Relaxed structures: P-4m2 AlGaAs2(001) [zincblende (100)] on Amm2 BaTiO3(100)

2 cells of AlGaAs2(001) on 2 of BaTiO3(100), with [110] along [010]; the film is strained by +0.6% and +0.3% in the plane and −0.4% along its normal. The learned potential PET-MAD placed the film on the substrate, for up to three pairs of terminations. DFT then relaxed up to 6 Å on each side of the interface, with the rest of the substrate held and the rest of the film rigid, and the same atoms of each slab alone.

The interface (8 Al, 16 As, 10 Ba, 8 Ga, 30 O and 10 Ti atoms), relaxed in r2SCAN+rVV10:
82
Lattice="-4.0028 4.0134 0 -4.024 -4.0134 0 0 0 53.76" pbc="T T F"
O -5.97 -1.949 6.678
O -1.956 -1.949 6.678
Ba -8.022 -0.003 6.725
Ba -4.009 -0.003 6.725
O -3.953 -1.967 8.584
O -5.979 0.068 8.584
O -1.966 0.068 8.584
Ti -6.043 1.973 8.57
O -3.942 2.046 8.584
Ti -2.029 1.973 8.57
O -5.971 -1.951 10.613
O -1.958 -1.951 10.613
Ba -8.021 0.003 10.621
Ba -4.007 0.003 10.621
O -3.937 -1.958 12.583
Ti -2.053 -2.048 12.583
O -5.971 0.081 12.583
O -1.958 0.081 12.583
Ti -2.043 1.965 12.583
O -3.927 2.055 12.583
Ba -4.019 -4.008 14.568
O -5.97 -1.952 14.568
O -1.957 -1.952 14.568
Ba -4.008 0.005 14.568
O -3.937 -1.958 16.554
Ti -2.053 -2.048 16.554
O -5.971 0.081 16.554
O -1.958 0.081 16.554
Ti -2.043 1.965 16.554
O -3.927 2.055 16.554
Ba -4.019 -4.008 18.54
O -5.97 -1.952 18.54
O -1.957 -1.952 18.54
Ba -4.008 0.005 18.54
O -3.929 -1.951 20.541
O -5.966 0.095 20.523
O -1.95 0.094 20.521
Ti -2.049 1.95 20.513
Ti -6.069 1.951 20.519
O -3.914 2.057 20.512
O -6.006 -1.936 22.51
O -5.936 2.08 22.507
Ba -3.981 3.968 22.54
Ba -3.995 0.036 22.552
Ti -5.876 -2.115 24.433
O -3.981 -1.952 24.363
Ti -6.115 1.903 24.436
O -5.995 0.14 24.458
O -1.958 0.135 24.458
O -3.96 2.098 24.622
Ga -3.966 2.225 26.483
As -5.735 -1.809 27.185
As -2.216 -1.807 27.185
Al -5.97 0.199 28.608
Al -1.969 0.201 28.61
As -3.98 -3.84 30.02
As -3.97 0.199 30.03
Ga -3.974 -1.823 31.427
Ga -3.963 2.195 31.443
As -5.981 -1.82 32.846
As -1.967 -1.82 32.846
Al -5.975 0.187 34.256
Al -1.962 0.187 34.256
As -3.979 -3.826 35.665
As -3.969 0.187 35.665
Ga -3.974 -1.82 37.081
Ga -3.963 2.194 37.081
As -5.981 -1.82 38.496
As -1.967 -1.82 38.496
Al -5.975 0.187 39.905
Al -1.962 0.187 39.905
As -3.979 -3.826 41.315
As -3.969 0.187 41.315
Ga -3.974 -1.82 42.73
Ga -3.963 2.194 42.73
As -5.976 -1.823 44.139
As -1.972 -1.821 44.138
Al -5.976 0.184 45.567
Al -1.963 0.185 45.57
Ga -3.974 -1.819 47.105
As -3.971 0.465 47.058
As -3.958 3.924 47.055

The strained slab of P-4m2 AlGaAs2(001) [zincblende (100)] alone (8 Al, 16 As and 8 Ga atoms), relaxed in r2SCAN+rVV10:
32
Lattice="-4.0028 4.0134 0 -4.024 -4.0134 0 0 0 33.6" pbc="T T F"
Ga -3.956 2.193 6.723
As -5.7 -1.821 6.819
As -2.233 -1.819 6.82
Al -5.968 0.186 8.321
Al -1.955 0.186 8.322
As -3.972 -3.83 9.746
As -3.962 0.188 9.747
Ga -3.967 -1.821 11.156
Ga -3.956 2.192 11.159
As -5.974 -1.823 12.569
As -1.96 -1.823 12.569
Al -5.968 0.184 13.979
Al -1.955 0.184 13.979
As -3.972 -3.829 15.388
As -3.962 0.184 15.388
Ga -3.967 -1.823 16.804
Ga -3.956 2.191 16.804
As -5.974 -1.823 18.219
As -1.96 -1.823 18.219
Al -5.968 0.184 19.628
Al -1.955 0.184 19.628
As -3.972 -3.829 21.038
As -3.962 0.184 21.038
Ga -3.967 -1.823 22.453
Ga -3.956 2.191 22.453
As -5.969 -1.827 23.862
As -1.965 -1.825 23.861
Al -5.969 0.181 25.29
Al -1.956 0.181 25.293
Ga -3.967 -1.822 26.828
As -3.964 0.462 26.782
As -3.951 3.921 26.778

The interface (8 Al, 16 As, 10 Ba, 8 Ga, 30 O and 10 Ti atoms), relaxed in r2SCAN+rVV10:
82
Lattice="-4.0028 4.0134 0 -4.024 -4.0134 0 0 0 53.76" pbc="T T F"
O -3.867 -1.916 6.525
O -5.926 0.146 6.526
O -1.912 0.146 6.526
O -3.857 2.097 6.525
Ti -6.071 1.95 6.646
Ti -2.057 1.95 6.646
Ba -8.018 0.006 8.443
Ba -4.005 0.006 8.443
O -5.963 -1.945 8.525
O -5.952 2.068 8.525
Ti -2.073 -2.066 10.527
O -3.916 -1.949 10.511
O -5.96 0.1 10.512
O -1.947 0.1 10.512
Ti -2.062 1.947 10.527
O -3.906 2.064 10.511
Ba -4.019 -4.008 12.492
O -5.97 -1.952 12.492
O -1.957 -1.952 12.492
Ba -4.008 0.005 12.492
O -3.937 -1.958 14.478
Ti -2.053 -2.048 14.478
O -5.971 0.081 14.478
O -1.958 0.081 14.478
Ti -2.043 1.965 14.478
O -3.927 2.055 14.478
Ba -4.019 -4.008 16.464
O -5.97 -1.952 16.464
O -1.957 -1.952 16.464
Ba -4.008 0.005 16.464
O -3.937 -1.958 18.45
Ti -2.053 -2.048 18.45
O -5.971 0.081 18.45
O -1.958 0.081 18.45
Ti -2.043 1.965 18.45
O -3.927 2.055 18.45
Ba -4.016 -4.005 20.435
O -5.964 -1.946 20.392
Ba -4.006 0.009 20.435
O -1.964 -1.958 20.462
O -3.911 -1.958 22.447
Ti -2.032 -2.022 22.373
O -1.957 0.033 22.474
O -5.969 0.11 22.465
Ti -2.038 1.974 22.496
O -3.967 2.054 22.453
O -5.955 -1.928 24.264
Ba -8.006 0.019 24.42
Ba -4.005 0.004 24.422
O -1.975 -1.969 24.628
Ga -5.978 2.028 26.526
As -4.206 -1.993 27.314
As -3.742 2.018 27.306
Al -7.984 0.012 28.776
Al -3.972 0.015 28.776
As -5.979 0.016 30.183
As -1.965 0.01 30.182
Ga -5.984 -1.994 31.589
Ga -5.974 2.02 31.594
As -3.977 -1.993 33.004
As -3.967 2.02 33.004
Al -7.985 0.014 34.413
Al -3.972 0.014 34.413
As -5.979 0.014 35.823
As -1.965 0.014 35.823
Ga -5.984 -1.993 37.238
Ga -5.973 2.02 37.238
As -3.977 -1.993 38.654
As -3.967 2.02 38.654
Al -7.985 0.014 40.063
Al -3.972 0.014 40.063
As -5.979 0.014 41.472
As -1.965 0.014 41.472
Ga -5.984 -1.993 42.888
Ga -5.973 2.02 42.888
As -3.982 -1.995 44.295
As -3.962 2.017 44.296
Al -7.986 0.011 45.724
Al -3.973 0.011 45.727
As -1.965 -0.263 47.213
As -5.982 0.292 47.216
Ga -5.984 -1.992 47.263
